Relaxed structures from a DFT study of the aqueous cleavage of the Si-Si bond of SiH2(OH)-Si(SiH3)3 (a cluster model of silicon) by OH⁻; 3 further explicit waters

They can include metastable forms and fragments. Learned potentials proposed many of the starting structures.

The reactants' complex (19 H, 5 O and 5 Si atoms, charge -1, singlet), relaxed in B3LYP-D4 in a continuum of water:
29
pbc="F F F"
O 0.099 0.093 1.76
Si 1.402 0.528 0.914
Si 1.11 0.11 -1.394
Si 1.482 -2.139 -1.93
Si 2.547 1.427 -2.693
Si -1.101 0.621 -1.98
O -1.258 -2.12 1.316
O -3.626 -0.614 1.432
O -2.022 1.675 1.734
O 0.042 -0.038 4.409
H -1.038 -2.438 0.429
H 2.65 -0.179 1.347
H 1.704 1.991 1.04
H 1.293 -2.395 -3.384
H 0.534 -3.016 -1.188
H 2.865 -2.551 -1.568
H 3.969 1.181 -2.329
H 2.266 2.873 -2.485
H 2.39 1.134 -4.144
H -1.286 0.635 -3.457
H -1.487 1.961 -1.46
H -2.04 -0.38 -1.411
H -0.694 -1.296 1.448
H -3.176 0.256 1.522
H -2.87 -1.239 1.355
H -1.982 2.208 0.925
H -1.19 1.11 1.716
H -0.659 0.579 4.667
H 0.078 0.023 3.41

The products' complex (19 H, 5 O and 5 Si atoms, charge -1, singlet), relaxed in B3LYP-D4 in a continuum of water:
29
pbc="F F F"
O 1.746 2.074 -1.186
Si 0.82 1.338 -2.36
Si -0.97 -0.057 0.979
Si -0.722 -1.311 2.946
Si -3.075 -0.461 0.033
Si -0.742 2.213 1.519
O 1.233 -0.172 -2.689
O -0.675 -2.004 -2.64
O 2.947 0.488 0.727
O 2.695 -1.558 -1.035
H 2.102 1.524 -0.448
H -0.611 1.429 -1.929
H 0.972 2.261 -3.528
H 0.614 -1.069 3.555
H -0.854 -2.767 2.675
H -1.761 -0.925 3.938
H -3.258 0.313 -1.223
H -4.138 -0.056 0.991
H -3.252 -1.906 -0.272
H -1.066 3.099 0.372
H -1.684 2.528 2.627
H 0.636 2.515 1.988
H 0.088 -0.482 0.029
H -0.654 -2.371 -1.745
H 0.039 -1.296 -2.642
H 2.45 0.311 1.539
H 2.87 -0.341 0.185
H 2.116 -1.034 -1.685
H 2.133 -2.281 -0.72

An intermediate (19 H, 5 O and 5 Si atoms, charge -1, singlet), relaxed in B3LYP-D4 in a continuum of water:
29
pbc="F F F"
O -0.345 2.694 1.943
Si 0.327 1.524 0.782
Si 1.186 -0.276 -0.838
Si -0.426 -1.62 -1.885
Si 2.161 0.797 -2.681
Si 2.824 -1.835 -0.227
O 0.209 0.303 1.968
O -3.361 -0.144 0.579
O -3.016 2.018 2.368
O -1.485 -1.803 1.708
H -0.35 3.597 1.593
H 1.613 2.253 0.57
H -0.728 1.769 -0.25
H -1.684 -0.855 -2.141
H -0.019 -2.194 -3.203
H -0.824 -2.788 -1.042
H 3.38 1.567 -2.292
H 1.23 1.791 -3.296
H 2.581 -0.11 -3.79
H 3.306 -2.729 -1.324
H 4.044 -1.167 0.32
H 2.331 -2.742 0.852
H -0.08 0.657 2.826
H -3.026 0.088 -0.301
H -2.706 -0.797 0.93
H -3.148 1.283 1.729
H -2.076 2.29 2.238
H -0.785 -1.105 1.774
H -1.131 -2.463 1.093

An intermediate (19 H, 5 O and 5 Si atoms, charge -1, singlet), relaxed in B3LYP-D4 in a continuum of water:
29
pbc="F F F"
O 1.341 2.151 -2.565
Si 2.081 0.7 -2.376
Si 0.271 -1.116 0.9
Si 1.127 -2.882 2.193
Si 1.097 0.593 2.282
Si -1.894 -1.175 1.805
O -0.279 2.979 -0.616
O -2.496 1.484 -1.101
O -1.597 -0.152 -3.105
O 1.007 -0.554 -2.24
H 0.757 2.483 -1.825
H 2.943 0.698 -1.168
H 2.861 0.48 -3.611
H 0.857 -2.843 3.666
H 0.608 -4.214 1.746
H 2.616 -2.99 2.08
H 0.573 1.946 1.904
H 0.817 0.493 3.751
H 2.584 0.73 2.181
H -2.661 -2.382 1.365
H -2.016 -1.161 3.298
H -2.733 -0.015 1.356
H 0.064 2.699 0.249
H -2.68 0.941 -0.318
H -1.103 2.439 -0.749
H -2.21 0.843 -1.8
H -0.662 -0.348 -2.859
H -2.033 -1.016 -3.148
H 0.762 -0.811 -1.295
